Relaxed structures: P21/c TlAsS2(001) on P4/nmm PrOI(001)

1 cell of TlAsS2(001) on 4 of PrOI(001), with [100] along [110]; the film is strained by +2.2% and −5.0% in the plane and +2.1% along its normal. The learned potential PET-MAD placed the film on the substrate, for up to three pairs of terminations. DFT then relaxed up to 6 Å on each side of the interface, with the rest of the substrate held and the rest of the film rigid, and the same atoms of each slab alone.

The interface (16 As, 16 I, 16 O, 16 Pr, 32 S and 16 Tl atoms), relaxed in r2SCAN+rVV10:
112
Lattice="4.1046 4.1046 0 -8.2093 8.2093 0 0 0 56" pbc="T T F"
I -2.05 4.103 7.365
I 2.054 4.103 7.365
I -6.155 8.208 7.365
I -2.05 8.208 7.365
Pr 0.004 2.047 9.302
Pr -4.101 6.152 9.302
Pr 0.004 6.152 9.302
Pr -4.101 10.256 9.302
O -2.049 2.049 10.509
O -4.1 4.103 10.511
O 0.004 4.103 10.511
O -6.154 6.154 10.509
O -2.05 6.154 10.509
O -8.205 8.208 10.511
O -4.1 8.208 10.511
O -6.154 10.258 10.509
Pr -2.052 4.105 11.727
Pr 2.052 4.105 11.727
Pr -6.157 8.209 11.727
Pr -2.052 8.209 11.727
I 0 2.052 13.606
I -4.105 6.157 13.606
I 0 6.157 13.606
I -4.105 10.262 13.606
I -2.052 4.105 16.728
I 2.052 4.105 16.728
I -6.157 8.209 16.728
I -2.052 8.209 16.728
Pr 0 2.052 18.606
Pr -4.105 6.157 18.606
Pr 0 6.157 18.606
Pr -4.105 10.262 18.606
O -0.001 0.002 19.789
O -2.053 2.053 19.797
O 2.051 2.054 19.789
O -4.102 4.102 19.796
O -0.001 4.106 19.797
O -6.156 6.157 19.787
O -2.051 6.154 19.797
O -4.105 8.208 19.79
Pr -2.049 4.1 20.981
Pr 2.053 4.104 20.975
Pr -6.161 8.213 20.968
Pr -2.053 8.21 20.966
I -4.102 10.27 22.845
I 0.011 2.053 22.886
I -4.113 6.148 22.851
I 0 6.154 22.904
Tl -2.417 8.278 25.683
Tl -2.194 4.055 25.971
S -4.302 6.156 26.496
As -7.35 7.684 26.588
S -4.557 10.033 26.743
S -0.613 1.215 26.954
S 0.031 5.912 27.018
As 1.531 4.09 27.211
As -4.679 6.126 28.639
S -6.48 7.619 28.763
S -1.793 8.244 28.823
S -2.35 3.93 29.052
As -0.017 6.75 29.179
S 1.497 3.823 29.378
Tl -4.702 9.896 29.756
Tl -0.489 1.828 30.291
Tl -2.439 5.961 31.545
Tl -2.262 10.262 32.138
S -0.292 8.022 32.44
As 1.207 5.066 32.586
S -0.588 3.829 32.763
S 2.962 3.594 32.952
S -4.544 8.417 33.165
As -6.4 9.826 33.322
As -0.221 7.769 34.604
S 1.186 5.93 34.766
S -2.212 6.648 34.979
S -2.44 10.182 35.176
As -3.692 8.392 35.339
S 1.537 1.685 35.484
Tl -0.69 3.683 35.79
Tl 3.629 3.839 36.39
Tl -4.496 5.978 37.624
Tl -0.169 6.153 38.227
S -2.406 8.137 38.529
As -5.373 9.631 38.679
S -6.632 7.847 38.839
S 1.354 3.172 39.033
S -2.042 3.898 39.249
As -0.637 2.053 39.411
As -2.671 8.207 40.691
S -4.531 9.608 40.856
S -3.821 6.23 41.067
S -0.268 6 41.251
As -2.064 4.764 41.426
S -0.56 1.796 41.577
Tl -6.808 7.76 41.874
Tl 1.579 3.865 42.471
Tl -0.365 7.947 43.759
Tl -4.346 8.018 44.311
S -2.292 5.889 44.679
As -0.773 3.011 44.865
S 1.54 5.86 44.979
S 0.985 1.496 45.253
S -2.577 10.325 45.264
As -4.334 11.852 45.463
As -2.365 5.63 46.847
S -0.838 3.847 47.031
S -4.319 4.393 47.051
As -5.817 6.096 47.444
S -4.502 7.853 47.381
S 3.558 3.618 47.628
Tl 1.388 5.707 48.053
Tl -6.478 9.665 48.525

The strained slab of P21/c TlAsS2(001) alone (16 As, 32 S and 16 Tl atoms), relaxed in r2SCAN+rVV10:
64
Lattice="4.1046 4.1046 0 -8.2093 8.2093 0 0 0 38.4" pbc="T T F"
Tl -2.486 8.266 7.737
Tl -2.162 4.021 8.232
S -4.307 6.099 8.589
As -7.311 7.698 8.751
S -4.519 10.046 8.837
S -0.585 1.21 9.143
S 0.047 5.878 9.194
As 1.559 4.069 9.384
As -4.649 6.09 10.741
S -6.443 7.583 10.924
S -1.77 8.217 10.969
S -2.325 3.882 11.232
As -0.011 6.721 11.349
S 1.517 3.784 11.546
Tl -4.66 9.873 11.914
Tl -0.451 1.765 12.456
Tl -2.367 5.851 13.735
Tl -2.189 10.152 14.329
S -0.22 7.912 14.63
As 1.279 4.956 14.776
S -0.515 3.72 14.954
S 3.034 3.485 15.143
S -4.472 8.308 15.355
As -6.328 9.716 15.513
As -0.149 7.659 16.795
S 1.258 5.821 16.957
S -2.14 6.538 17.169
S -2.368 10.073 17.367
As -3.62 8.282 17.529
S -6.6 9.785 17.674
Tl -0.618 3.573 17.981
Tl 3.702 3.729 18.581
Tl -4.424 5.869 19.814
Tl -0.097 6.044 20.418
S -2.334 8.028 20.72
As -5.301 9.521 20.869
S -6.559 7.737 21.029
S 1.426 3.062 21.223
S -1.97 3.789 21.439
As -0.565 1.943 21.601
As -2.599 8.098 22.881
S -4.458 9.499 23.046
S -3.748 6.12 23.258
S -0.196 5.89 23.442
As -1.992 4.654 23.617
S -0.488 1.687 23.768
Tl -6.736 7.65 24.064
Tl 1.652 3.756 24.662
Tl -0.293 7.838 25.949
Tl -4.274 7.909 26.501
S -2.22 5.78 26.87
As -0.701 2.901 27.056
S 1.612 5.75 27.169
S 1.057 1.387 27.444
S -2.505 10.216 27.455
As -4.262 11.742 27.653
As -2.293 5.521 29.038
S -0.765 3.737 29.221
S -4.247 4.283 29.241
As -5.745 5.986 29.635
S -4.43 7.743 29.571
S -4.579 11.718 29.819
Tl 1.46 5.598 30.243
Tl -6.405 9.555 30.716
